Relaxed point defects in Co2Al5 (P63/mmc)

Each is one defect in a periodic cell, named by the atoms that it adds and removes. Nearby atoms may have rearranged, and its site needn't be the most stable one. Unless it was free, the lattice is the bulk crystal's, which may come from another functional.

One interstitial F atom (Al60Co24F), relaxed in r2SCAN with the lattice free:
85
Lattice="3.8243 -6.6239 -7.5101 -7.6486 0 -7.5101 3.8243 6.6239 -7.5101" pbc="T T T"
Al -0.043 0.023 -18.801
Al -2.283 -3.09 -16.915
Co -1.494 -0.825 -16.916
Co 1.319 -0.763 -16.912
Al 3.814 -0.324 -16.912
Co -0.034 1.704 -16.908
Al -1.562 3.534 -16.909
Al -0.022 -2.537 -15.508
Al -2.248 1.299 -15.485
Al 2.184 1.287 -15.502
Al -3.802 -6.601 -15.023
Al -0.043 0.024 -15.023
Al -3.829 -4.042 -14.579
Al -2.245 -1.28 -14.579
Al 2.164 -1.253 -14.572
Al 5.462 -1.249 -14.572
Al -0.017 2.588 -14.562
Al -1.594 5.343 -14.562
Co -2.374 -5.768 -13.158
Al -1.56 -3.517 -13.157
Al 1.545 -3.521 -13.182
Co -3.835 -2.203 -13.157
Co 3.814 -2.203 -13.203
Co -0.017 -1.687 -13.156
Al -3.835 0.423 -13.157
Al 3.808 0.421 -13.182
Co -1.478 0.844 -13.158
Co 1.441 0.842 -13.157
Co 6.177 0.856 -13.156
Co -3.835 4.953 -13.157
Al -2.286 3.114 -13.133
Al 2.259 3.103 -13.132
Co -0.01 4.42 -13.111
Al 3.821 -4.036 -11.752
Al 2.224 -1.293 -11.752
Al 5.397 -1.281 -11.752
Al -3.84 -4.042 -11.736
Al -5.424 -1.28 -11.736
Al -2.24 -1.289 -11.736
Al -0.013 2.516 -11.743
Al -1.658 5.374 -11.743
Al 1.64 5.37 -11.743
Al -0.01 -0.033 -11.291
Al -1.64 -5.339 -10.807
Al 1.62 -5.337 -10.812
Al -0.008 -2.581 -10.829
Al -5.421 1.299 -10.829
Al -2.217 1.265 -10.807
Al 2.197 1.264 -10.812
Al 5.398 1.296 -10.829
Al -3.848 4.087 -10.812
Al 3.826 4.087 -10.807
Co 3.838 -4.919 -9.406
Co -0.01 -4.41 -9.402
Al -2.291 -3.104 -9.399
Al 2.27 -3.104 -9.405
Co -1.471 -0.866 -9.398
Co 1.45 -0.866 -9.406
Co -6.175 -0.825 -9.398
Al -3.827 -0.416 -9.399
Al 3.806 -0.416 -9.405
Co -0.01 1.54 -9.402
Co -3.836 2.212 -9.402
Co 3.815 2.212 -9.402
Al -1.638 3.481 -9.402
Al 1.617 3.481 -9.402
F -0.01 4.42 -9.402
Co 2.484 5.861 -9.402
Al 1.619 -5.339 -7.998
Al -0.012 -2.581 -7.975
Al -5.419 1.296 -7.975
Al -2.218 1.264 -7.992
Al 2.196 1.265 -7.998
Al 3.827 4.087 -7.992
Al -0.011 -0.033 -7.513
Al -2.244 -1.293 -7.052
Al 2.22 -1.289 -7.069
Al -0.008 2.516 -7.062
Al 2.266 3.114 -5.672
Al 1.539 -3.517 -5.647
Co -0.003 -1.687 -5.648
Al -3.828 0.421 -5.622
Co -1.462 0.842 -5.647
Co 1.458 0.844 -5.646
Al 0.022 0.024 -3.781
